Relaxed structures: I41/a BaMoO4(101) on P42/mnm TiO2(101)

2 cells of BaMoO4(101) on 3 of TiO2(101), with [010] along [10-1]; the film is strained by −0.3% and −2.3% in the plane and +1.8% along its normal. The learned potential PET-MAD placed the film on the substrate, for up to three pairs of terminations. DFT then relaxed up to 6 Å on each side of the interface, with the rest of the substrate held and the rest of the film rigid, and the same atoms of each slab alone.

The interface (16 Ba, 16 Mo, 160 O and 48 Ti atoms), relaxed in r2SCAN+rVV10:
240
Lattice="0 5.4581 0 -13.7624 0 0 0 0 53.76" pbc="T T F"
O -12.801 1.795 6.949
O -8.214 1.795 6.949
O -3.626 1.795 6.949
O -12.432 4.523 6.95
O -7.845 4.523 6.95
O -3.257 4.523 6.95
Ti -13.534 0.342 7.754
Ti -8.947 0.342 7.754
Ti -4.359 0.342 7.754
Ti -11.697 3.07 7.754
Ti -7.109 3.07 7.754
Ti -2.522 3.07 7.754
O -10.566 1.435 8.394
O -5.978 1.435 8.394
O -1.391 1.435 8.394
O -10.079 4.165 8.395
O -5.492 4.165 8.395
O -0.904 4.165 8.395
O -12.839 0.213 9.427
O -8.252 0.213 9.427
O -3.664 0.213 9.427
O -12.393 2.943 9.427
O -7.805 2.943 9.427
O -3.218 2.943 9.427
Ti -11.362 1.361 10.107
Ti -6.774 1.361 10.107
Ti -2.187 1.361 10.107
Ti -9.282 4.089 10.104
Ti -4.694 4.089 10.104
Ti -0.107 4.089 10.104
O -10.088 2.569 10.896
O -5.501 2.569 10.896
O -0.913 2.569 10.896
O -10.556 5.298 10.896
O -5.969 5.298 10.896
O -1.381 5.298 10.896
O -12.358 1.347 11.864
O -7.771 1.347 11.864
O -3.183 1.347 11.864
O -12.872 4.076 11.866
O -8.284 4.076 11.866
O -3.697 4.076 11.866
Ti -9.175 2.554 12.632
Ti -4.588 2.554 12.632
Ti 0 2.554 12.632
Ti -11.469 5.283 12.632
Ti -6.881 5.283 12.632
Ti -2.294 5.283 12.632
O -10.073 0.998 13.389
O -5.485 0.998 13.389
O -0.898 0.998 13.389
O -10.571 3.727 13.389
O -5.983 3.727 13.389
O -1.396 3.727 13.389
O -12.864 2.507 14.362
O -8.277 2.507 14.362
O -3.689 2.507 14.362
O -12.367 5.237 14.362
O -7.779 5.237 14.362
O -3.192 5.237 14.362
Ti -9.175 0.952 15.118
Ti -4.588 0.952 15.118
Ti 0 0.952 15.118
Ti -11.469 3.681 15.118
Ti -6.881 3.681 15.118
Ti -2.294 3.681 15.118
O -10.571 2.125 15.874
O -5.983 2.125 15.874
O -1.396 2.125 15.874
O -10.073 4.854 15.874
O -5.485 4.854 15.874
O -0.898 4.854 15.874
O -12.864 0.905 16.847
O -8.277 0.905 16.847
O -3.689 0.905 16.847
O -12.367 3.634 16.847
O -7.779 3.634 16.847
O -3.192 3.634 16.847
Ti -11.469 2.078 17.604
Ti -6.881 2.078 17.604
Ti -2.294 2.078 17.604
Ti -9.175 4.807 17.604
Ti -4.588 4.807 17.604
Ti 0 4.807 17.604
O -10.571 0.522 18.36
O -5.983 0.522 18.36
O -1.396 0.522 18.36
O -10.073 3.251 18.36
O -5.485 3.251 18.36
O -0.898 3.251 18.36
O -12.367 2.032 19.333
O -7.779 2.032 19.333
O -3.192 2.032 19.333
O -12.864 4.761 19.333
O -8.277 4.761 19.333
O -3.689 4.761 19.333
Ti -11.469 0.476 20.089
Ti -6.881 0.476 20.089
Ti -2.294 0.476 20.089
Ti -9.175 3.205 20.089
Ti -4.588 3.205 20.089
Ti 0 3.205 20.089
O -0.918 1.668 20.841
O -10.568 4.397 20.831
O -5.482 1.647 20.856
O -10.048 1.651 20.854
O -6.016 4.372 20.87
O -1.41 4.392 20.861
O -7.783 0.432 21.829
O -3.197 0.435 21.833
O -12.382 0.478 21.796
O -12.877 3.175 21.806
O -8.263 3.161 21.825
O -3.703 3.18 21.814
Ti -4.448 1.646 22.539
Ti -6.984 4.318 22.544
Ti -11.585 4.42 22.532
Ti -9.153 1.548 22.611
Ti -0.03 1.643 22.658
Ti -2.218 4.376 22.662
O -10.509 2.837 23.218
O -5.539 0.043 23.28
O -0.882 0.041 23.325
O -10.095 0.089 23.323
O -5.979 2.773 23.313
O -1.461 2.752 23.321
O -12.403 4.314 24.202
O -3.712 1.544 24.326
O -12.897 1.678 24.302
O -3.228 4.314 24.33
O -8.289 1.573 24.374
O -7.853 4.277 24.398
Ti -11.312 2.687 24.813
Ti -4.746 5.314 24.87
Ti -6.692 2.589 24.959
Ti -2.271 2.583 25.131
Ti -9.245 5.351 25.088
Ti -13.757 5.334 25.201
O -1.268 1.222 25.739
O -10.721 1.255 25.699
O -0.92 3.895 25.686
O -5.878 1.21 25.811
O -10.418 4.044 25.795
O -5.626 3.968 25.787
O -12.646 5.321 26.799
O -9.031 0.193 27.029
O -3.005 2.853 26.98
Mo -10.88 0.083 27.515
Ba -13.682 2.586 27.709
Ba -6.651 5.232 27.854
O -7.83 2.793 28.338
O -11.255 1.492 28.48
O -1.223 0.385 28.596
O -4.184 0.728 28.637
Mo -3.659 2.394 28.591
O -10.81 4.301 28.732
O -5.039 3.395 29.048
O -2.484 2.635 29.884
Mo -7.546 2.497 30.031
O -13.493 3.895 29.976
O -6.467 1.121 30.142
Mo -0.663 5.381 30.177
O -9.027 1.923 30.839
O -13.448 1.231 30.863
O -7.045 3.98 30.89
Ba -11.43 2.779 31.117
O -2.003 5.131 31.31
Ba -4.589 5.2 31.259
Ba -1.662 2.622 32.575
Ba -8.543 5.351 32.575
O -6.278 1.355 32.832
O -13.159 4.085 32.832
O -11.129 0.554 33.091
O -4.247 3.283 33.091
O -3.167 0.57 33.572
O -10.048 3.299 33.572
Mo -5.671 2.623 33.903
Mo -12.552 5.353 33.903
O -13.739 1.195 34.126
O -6.858 3.924 34.126
O -8.487 1.312 34.945
O -1.606 4.04 34.945
Mo -9.671 2.615 35.168
Mo -2.789 5.344 35.168
O -5.294 1.942 35.5
O -12.175 4.671 35.5
O -11.096 1.956 35.979
O -4.214 4.685 35.979
O -2.18 1.15 36.242
O -9.061 3.879 36.242
Ba -13.681 2.615 36.493
Ba -6.8 5.344 36.493
Ba -3.916 2.622 37.775
Ba -10.797 5.351 37.775
O -8.532 1.355 38.032
O -1.651 4.085 38.032
O -13.383 0.554 38.291
O -6.502 3.283 38.291
O -5.422 0.57 38.772
O -12.303 3.299 38.772
Mo -7.925 2.623 39.103
Mo -1.044 5.353 39.103
O -2.231 1.195 39.326
O -9.113 3.924 39.326
O -10.742 1.312 40.144
O -3.86 4.04 40.144
Mo -11.925 2.615 40.367
Mo -5.044 5.344 40.367
O -7.549 1.942 40.7
O -0.667 4.671 40.7
O -13.35 1.956 41.179
O -6.469 4.685 41.179
O -4.435 1.15 41.441
O -11.316 3.879 41.441
Ba -2.173 2.615 41.693
Ba -9.054 5.344 41.693
Ba -6.22 2.595 42.974
Ba -13.101 5.324 42.974
O -10.81 1.27 43.26
O -3.929 3.999 43.26
O -1.887 0.536 43.507
O -8.768 3.265 43.507
O -7.639 0.557 44.114
O -0.758 3.286 44.114
Mo -10.208 2.584 44.284
Mo -3.327 5.314 44.284
O -4.52 1.164 44.449
O -11.401 3.893 44.449
O -13.094 1.115 45.409
O -6.213 3.844 45.409
Mo -0.419 2.509 45.681
Mo -7.3 5.238 45.681
O -9.975 1.962 45.907
O -3.094 4.691 45.907
O -1.903 1.946 46.431
O -8.784 4.675 46.431
Ba -4.404 2.477 46.676
Ba -11.285 5.206 46.676
O -6.47 0.855 46.798
O -13.351 3.584 46.798

The strained slab of I41/a BaMoO4(101) alone (16 Ba, 16 Mo and 64 O atoms), relaxed in r2SCAN+rVV10:
96
Lattice="0 5.4581 0 -13.7624 0 0 0 0 33.6" pbc="T T F"
O -4.252 1.639 7.173
O -11.162 4.392 7.155
Ba -6.326 0.029 7.3
Ba -13.213 2.757 7.29
O -8.834 0.554 7.519
O -1.95 3.297 7.544
O -0.756 0.559 8.071
O -7.634 3.278 8.067
Mo -10.319 0.001 8.276
Mo -3.431 2.722 8.294
O -11.396 1.4 8.556
O -4.529 4.105 8.572
O -6.202 1.344 9.518
O -13.089 4.069 9.51
Mo -7.389 2.657 9.687
Mo -0.511 5.384 9.686
O -9.975 4.682 9.84
O -3.082 1.95 9.859
O -8.836 1.976 10.45
O -1.959 4.707 10.455
O -13.653 1.225 10.718
O -6.78 3.965 10.717
Ba -11.382 2.647 10.987
Ba -4.502 5.374 10.991
Ba -1.667 2.62 12.258
Ba -8.548 5.349 12.258
O -6.282 1.354 12.516
O -13.164 4.083 12.516
O -11.133 0.552 12.775
O -4.252 3.282 12.775
O -3.172 0.569 13.256
O -10.053 3.298 13.256
Mo -5.676 2.622 13.587
Mo -12.557 5.351 13.587
O -13.744 1.194 13.81
O -6.863 3.922 13.81
O -8.492 1.31 14.628
O -1.611 4.039 14.628
Mo -9.675 2.614 14.851
Mo -2.794 5.343 14.851
O -5.299 1.941 15.183
O -12.18 4.67 15.183
O -11.1 1.955 15.662
O -4.219 4.684 15.662
O -2.185 1.149 15.925
O -9.066 3.878 15.925
Ba -13.685 2.614 16.177
Ba -6.804 5.343 16.177
Ba -3.921 2.62 17.458
Ba -10.802 5.349 17.458
O -8.537 1.354 17.716
O -1.656 4.083 17.716
O -13.388 0.552 17.975
O -6.506 3.282 17.975
O -5.426 0.569 18.456
O -12.307 3.298 18.456
Mo -7.93 2.622 18.787
Mo -1.049 5.351 18.787
O -2.236 1.194 19.01
O -9.117 3.922 19.01
O -10.746 1.31 19.828
O -3.865 4.039 19.828
Mo -11.93 2.614 20.051
Mo -5.049 5.343 20.051
O -7.553 1.941 20.383
O -0.672 4.67 20.383
O -13.355 1.955 20.862
O -6.474 4.684 20.862
O -4.439 1.149 21.125
O -11.32 3.878 21.125
Ba -2.178 2.614 21.377
Ba -9.059 5.343 21.377
Ba -6.225 2.593 22.658
Ba -13.106 5.322 22.658
O -10.814 1.269 22.943
O -3.933 3.998 22.943
O -1.891 0.535 23.191
O -8.772 3.264 23.191
O -7.644 0.556 23.798
O -0.763 3.285 23.798
Mo -10.213 2.583 23.968
Mo -3.332 5.312 23.968
O -4.525 1.163 24.132
O -11.406 3.892 24.132
O -13.099 1.113 25.093
O -6.218 3.842 25.093
Mo -0.424 2.508 25.365
Mo -7.305 5.237 25.365
O -9.98 1.961 25.591
O -3.099 4.69 25.591
O -1.907 1.945 26.115
O -8.788 4.674 26.115
Ba -4.409 2.476 26.36
Ba -11.29 5.205 26.36
O -6.475 0.854 26.481
O -13.356 3.583 26.481
